Relaxed surfaces of Sc2BiPtB3C3 (R3)

Miller indices refer to the conventional cell with roughly a = 4.7 Å, c = 22.0 Å. A slab's termination, or an adsorbate's site, needn't be the most stable one. Unless it was free, the lattice is the bulk crystal's, which may come from another functional.

A (0001) slab (6 B, 2 Bi, 6 C, 2 Pt and 4 Sc atoms), relaxed in r2SCAN with the first 10 atoms held:
20
Lattice="4.6795 0 0 -2.3397 4.0525 0 0 0 27.9936" pbc="T T F"
C 1.573 0.025 11.233
C 3.872 1.35 11.233
B 0.74 1.351 11.217
B -1.54 2.736 11.217
C 1.575 2.678 11.233
B 0.799 4.018 11.217
Sc 2.34 1.351 13.067
Bi 0 2.702 14.926
Pt 2.34 1.351 15.681
Sc 0 0 16.769
Bi 0 0 7.308
Pt 0 2.702 7.966
Sc 2.34 1.351 9.256
B 3.075 0 18.689
C -0.765 1.326 18.719
B 0.802 1.39 18.689
B -1.537 2.663 18.689
C 1.573 2.727 18.719
C -0.809 4.051 18.719
Sc 0 0 20.426

A (10-17) slab (15 B, 5 Bi, 15 C, 5 Pt and 10 Sc atoms), relaxed in r2SCAN with the first 15 atoms held:
50
Lattice="4.6795 0 0 -2.3397 12.0544 0 0 0 26.6564" pbc="T T F"
C 1.532 7.741 11.655
B 3.08 7.73 11.666
C -0.767 8.78 12.477
B 0.799 8.817 12.526
Sc 0 0.002 12.729
Bi 0 3.274 12.946
Pt 2.34 4.802 13.192
Sc 0 6.536 13.177
B -1.54 9.823 13.321
C 1.575 9.877 13.344
C -0.808 10.919 14.168
B 0.74 10.909 14.18
B -1.54 11.996 15.039
C 1.573 11.959 14.99
Sc 2.34 3.181 15.242
Bi 2.058 8.935 7.617
Sc 2.412 5.914 7.832
C 3.962 2.092 8.091
B 0.597 2.65 8.157
B 3.194 3.46 8.333
C 1.664 3.634 8.25
Pt -0.359 10.549 8.286
Sc 1.946 12.005 8.35
C -0.766 4.703 9.012
B 0.775 4.709 9.065
C 1.609 5.66 9.944
B 3.174 5.67 10.012
Sc 0.003 8.863 10.19
Pt -0.173 1.687 10.509
Bi 2.152 0.048 10.579
Sc 2.253 3.372 10.621
B 0.814 6.658 10.821
C -0.745 6.693 10.857
Bi 2.316 6.395 15.483
Sc 2.33 9.713 15.737
C 1.578 1.009 15.836
B 3.151 0.962 15.789
Pt -0.01 7.918 15.937
B 0.733 1.997 16.742
C 3.869 1.989 16.715
C 1.556 2.968 17.631
B 3.119 3.004 17.623
Sc 2.296 0.536 17.948
Sc -0.24 6.378 18.047
Pt 2.35 10.824 18.142
Bi 0.002 9.497 18.302
C -0.768 4.123 18.407
B 0.787 4.136 18.361
B 2.721 4.814 18.873
C 1.495 5.503 18.853

A (01-18) slab (15 B, 5 Bi, 15 C, 5 Pt and 10 Sc atoms), relaxed in r2SCAN with the first 17 atoms held:
50
Lattice="4.6795 0 0 0 13.1408 0 0 0 25.7098" pbc="T T F"
Pt 0 1.298 11.145
C 3.914 6.335 11.343
B 0.8 6.373 11.298
Sc 2.34 9.62 11.301
C 1.532 5.242 12.099
B 3.08 5.235 12.085
Bi 0 11.788 12.061
Sc 2.34 0.806 12.808
B 0.799 4.095 12.874
C 3.912 4.152 12.853
Pt 2.34 11.106 13.45
C 1.575 3.002 13.649
B 3.14 3.04 13.603
Sc 0 6.287 13.607
B 0.74 1.902 14.391
C 3.872 1.909 14.404
Bi 2.34 8.455 14.367
Bi 4.65 5.247 7.368
B 2.714 11.545 7.925
C 1.472 12.201 7.993
C 3.901 10.802 8.313
Sc 2.325 7.173 8.412
B 0.778 10.799 8.351
Pt 2.299 4.533 8.579
Sc 4.441 12.985 8.933
C 1.551 9.569 8.95
B 3.111 9.6 8.952
Bi 2.339 2.042 9.736
B 0.73 8.529 9.751
C 3.865 8.521 9.777
Sc 0.007 4.173 10.436
B 3.142 7.442 10.627
C 1.573 7.501 10.595
Sc 4.67 10.623 15.128
C 1.596 0.844 15.208
B 3.157 0.793 15.216
Sc 2.315 3.057 15.848
Pt 4.609 7.778 15.78
B 0.837 12.84 15.909
C 3.962 12.828 15.983
Bi 4.539 5.123 16.766
C 1.584 11.703 16.767
B 3.13 11.768 16.759
Sc 2.112 7.384 17.305
B 0.883 10.466 17.531
C 4.012 10.674 17.573
Pt 2.194 4.711 17.93
B 2.924 9.836 18.071
Sc 0.143 12.737 18.114
C 1.649 9.258 18.2

A (01-15) slab (24 B, 8 Bi, 24 C, 8 Pt and 16 Sc atoms), relaxed in r2SCAN with the first 34 atoms held:
80
Lattice="9.359 0 0 -2.3397 10.0754 0 0 0 26.9546" pbc="T T F"
B 3.139 2.343 11.5
B 7.818 2.343 11.5
C 1.573 2.394 11.467
C 6.252 2.394 11.467
Sc 2.34 4.644 11.712
Sc 7.019 4.644 11.712
Bi 0 6.929 11.956
Bi 4.679 6.929 11.956
Sc 2.34 9.202 12.189
Sc 7.019 9.202 12.189
B 0.8 1.483 12.452
C 3.914 1.456 12.505
B 5.479 1.483 12.452
C 8.594 1.456 12.505
C 1.532 0.566 13.49
B 3.08 0.555 13.479
C 6.212 0.566 13.49
B 7.76 0.555 13.479
Pt 2.34 6.583 13.464
Pt 7.019 6.583 13.464
B -1.54 9.702 14.507
B 3.139 9.702 14.507
C 1.573 9.753 14.474
C 6.252 9.753 14.474
Sc 0 1.928 14.719
Sc 4.679 1.928 14.719
Bi 2.34 4.212 14.963
Bi 7.019 4.212 14.963
Sc 0 6.485 15.196
Sc 4.679 6.485 15.196
C -0.765 8.815 15.512
B 0.8 8.842 15.459
C 3.914 8.815 15.512
B 5.479 8.842 15.459
Pt 0.097 2.012 7.733
B 7.51 5.873 7.975
C 6.206 6.443 7.986
C -0.709 5.077 8.35
B 0.344 3.983 8.377
Sc 4.456 7.484 8.454
B 5.376 5.336 8.75
Bi 7.055 9.446 8.824
Bi 2.304 9.635 8.827
C 3.737 5.508 8.885
Sc 1.407 6.201 9.071
Sc 2.314 1.677 9.32
Sc 7.097 1.733 9.266
C 1.538 4.007 9.377
B 3.109 4.228 9.436
B 7.761 4.169 9.425
C 6.202 4.182 9.476
Pt -0.01 9.035 10.212
C 3.852 3.247 10.445
Pt 4.726 9.273 10.387
B 0.711 3.215 10.484
B 5.406 3.251 10.452
C 8.524 3.274 10.473
Pt -0.014 3.834 16.529
B -1.605 7.94 16.485
B 3.065 8.02 16.545
C 6.209 7.979 16.534
C 1.511 7.973 16.558
Pt 4.639 4.187 16.719
C -0.818 7.034 17.464
B 5.468 6.955 17.459
B 0.733 7.069 17.543
C 3.93 7.224 17.622
Sc 4.772 9.428 17.635
Sc -0.072 9.52 17.597
C 6.131 5.598 17.738
Bi 4.774 1.421 17.91
Sc 2.311 3.739 17.966
Bi -0.137 1.415 18.133
B 7.722 5.813 18.056
Sc 6.909 3.587 18.21
B 2.891 6.478 18.301
C 1.579 6.047 18.613
C -0.884 4.756 18.961
B 0.406 5.305 18.996
Pt 2.363 1.511 19.197
